Relaxed point defects in Cl3CdTl (Pnma)

Each is one defect in a periodic cell, named by the atoms that it adds and removes. Nearby atoms may have rearranged, and its site needn't be the most stable one. Unless it was free, the lattice is the bulk crystal's, which may come from another functional.

S in place of one Cl atom (Cd12Cl35STl12, charge -1), relaxed in r2SCAN+rVV10:
60
Lattice="8.8566 3.9425 0 0 11.8274 0 0 -3.9425 14.7351" pbc="T T T"
Cl 2.994 3.002 0.039
Cl 2.967 6.919 0.015
Cl 5.982 8.801 0.001
Cl 3.035 10.771 0.019
Cd 7.495 6.786 0.893
Cd 7.386 10.842 0.86
Cd 7.459 14.884 0.904
S 0.225 0.965 1.515
Cl 0.272 4.978 1.535
Cl 0.26 8.825 1.535
Tl 3.673 0.978 2.521
Tl 3.815 4.946 2.549
Tl 3.805 8.866 2.568
Cl 6.254 10.841 3.15
Cl 6.164 2.917 3.151
Cl 6.219 6.935 3.161
Cl 1.874 2.982 4.229
Cl 1.842 6.904 4.246
Cl 1.861 10.811 4.246
Tl 8.261 4.919 4.524
Tl 8.224 8.865 4.735
Tl 8.204 12.828 4.731
Cl 4.636 0.97 5.854
Cl 4.638 4.931 5.851
Cl 4.639 8.873 5.858
Cd 2.936 2.954 6.53
Cd 2.929 6.901 6.536
Cd 2.924 10.844 6.548
Cl 7.399 2.947 7.282
Cl 7.395 6.904 7.267
Cl 7.391 10.844 7.284
Cl 1.456 0.993 7.44
Cl 1.459 4.926 7.447
Cl 1.458 8.872 7.454
Cd 5.923 0.99 8.212
Cd 5.94 4.931 8.176
Cd 5.926 8.864 8.206
Cl 4.217 2.97 8.878
Cl 4.204 6.903 8.895
Cl 4.21 10.837 8.896
Tl 0.629 -0.986 10.019
Tl 0.623 2.958 9.966
Tl 0.625 6.898 10.021
Cl 7.006 0.98 10.517
Cl 7.012 4.951 10.476
Cl 7.009 8.858 10.499
Cl 2.621 1.007 11.574
Cl 2.602 4.922 11.564
Cl 2.531 8.855 11.717
Tl 5.058 -1.002 12.203
Tl 5.104 2.974 12.176
Tl 5.036 6.896 12.185
Cl 8.641 3.048 13.114
Cl 8.626 10.75 13.12
Cl 8.617 6.899 13.192
Cd 1.481 0.99 13.87
Cd 1.465 4.933 13.866
Cd 1.392 -2.969 14.013
Cl 5.835 0.996 14.584
Cl 5.952 8.925 14.729

S in place of one Cl atom (Cd12Cl35STl12, charge +1), loosely relaxed in r2SCAN+rVV10:
60
Lattice="8.8566 3.9425 0 0 11.8274 0 0 -3.9425 14.7351" pbc="T T T"
Cl 3.178 6.831 0.023
Cl 5.9 12.795 0.001
Cl 2.858 2.869 0.09
Cl 2.823 10.955 0.116
Cd 7.442 10.859 0.834
S 8.242 4.946 0.92
Cd 7.461 7.427 1.053
Cd 7.608 14.288 1.106
Cl 0.437 5.099 1.6
Cl 0.501 8.645 1.619
Tl 3.898 12.783 2.641
Tl 3.748 4.894 2.672
Tl 3.79 8.937 2.656
Cl 6.372 10.837 3.14
Cl 6.306 2.898 3.205
Cl 6.212 6.95 3.16
Cl 1.808 2.906 4.168
Cl 1.753 10.893 4.199
Cl 1.907 6.88 4.255
Tl 8.135 4.943 4.867
Tl 8.251 8.878 4.857
Tl 8.254 12.777 4.894
Cl 4.632 4.906 5.838
Cl 4.61 8.901 5.842
Cl 4.624 0.958 5.857
Cd 2.919 2.935 6.485
Cd 2.875 10.847 6.513
Cd 2.931 6.907 6.57
Cl 7.359 2.957 7.326
Cl 7.35 6.898 7.307
Cl 7.373 10.837 7.333
Cl 1.422 1.002 7.427
Cl 1.456 4.9 7.421
Cl 1.435 8.88 7.468
Cd 5.879 0.977 8.235
Cd 5.86 4.932 8.222
Cd 5.868 8.874 8.198
Cl 4.183 2.949 8.882
Cl 4.163 6.91 8.905
Cl 4.168 10.84 8.903
Tl 0.56 -0.933 9.965
Tl 0.634 2.964 9.969
Tl 0.587 6.836 9.973
Cl 7.014 0.941 10.535
Cl 6.94 5.01 10.519
Cl 6.96 8.843 10.493
Cl 2.668 0.992 11.507
Cl 2.706 4.909 11.542
Cl 2.456 8.886 11.534
Tl 5.132 2.988 12.042
Tl 5.017 10.77 12.035
Tl 5.009 6.958 12.115
Cl 8.579 3.256 13.183
Cl 8.631 10.545 13.193
Cl 8.729 6.918 13.252
Cd 1.279 -2.949 13.747
Cd 1.625 1.006 13.811
Cd 1.675 4.88 13.85
Cl 6.461 0.979 14.575
Cl 5.843 5.063 14.672

S in place of one Cl atom (Cd12Cl35STl12, atomic moments summing to 0.7 μB), relaxed in r2SCAN+rVV10:
60
Lattice="8.8566 3.9425 0 0 11.8274 0 0 -3.9425 14.7351" pbc="T T T"
Cl 2.986 2.973 0.08
Cl 2.964 6.905 0.072
Cl 3.024 10.806 0.08
Cd 7.409 6.84 0.883
Cd 7.397 10.836 0.854
Cd 7.388 14.834 0.89
S 0.149 0.97 1.527
Cl 0.249 4.948 1.533
Cl 0.243 8.844 1.533
Tl 3.751 4.926 2.58
Tl 3.806 8.86 2.597
Tl 3.853 12.817 2.566
Cl 6.244 10.842 3.137
Cl 6.257 2.978 3.236
Cl 6.256 6.866 3.223
Cl 1.799 2.953 4.223
Tl 8.396 4.923 4.217
Cl 1.859 6.896 4.218
Cl 1.83 10.844 4.215
Tl 8.207 8.907 4.776
Tl 8.231 12.778 4.775
Cl 4.609 0.978 5.834
Cl 4.598 4.913 5.829
Cl 4.621 8.887 5.839
Cd 2.912 2.955 6.542
Cd 2.929 6.899 6.53
Cd 2.918 10.848 6.546
Cl 7.394 2.968 7.185
Cl 7.382 6.884 7.178
Cl 7.386 10.849 7.281
Cl 1.418 0.988 7.392
Cl 1.435 4.934 7.436
Cl 1.451 8.872 7.432
Cd 5.95 4.926 8.139
Cd 5.929 1.013 8.18
Cd 5.93 8.856 8.181
Cl 4.222 2.969 8.876
Cl 4.22 6.898 8.877
Cl 4.223 10.849 8.885
Tl 0.645 -0.986 9.996
Tl 0.639 2.953 9.959
Tl 0.637 6.899 10.003
Cl 7.032 4.931 10.444
Cl 7.022 0.992 10.479
Cl 7.026 8.861 10.476
Cl 2.618 0.995 11.599
Cl 2.6 4.929 11.6
Cl 2.611 8.86 11.665
Tl 5.085 -0.983 12.147
Tl 5.096 2.966 12.144
Tl 5.075 6.878 12.129
Cl 8.666 2.964 13.164
Cl 8.627 6.9 13.208
Cl 8.668 10.836 13.179
Cd 1.486 0.983 13.886
Cd 1.486 4.932 13.897
Cd 1.497 -2.966 13.964
Cl 5.819 0.987 14.638
Cl 5.945 4.876 14.729
Cl 5.935 8.914 14.719
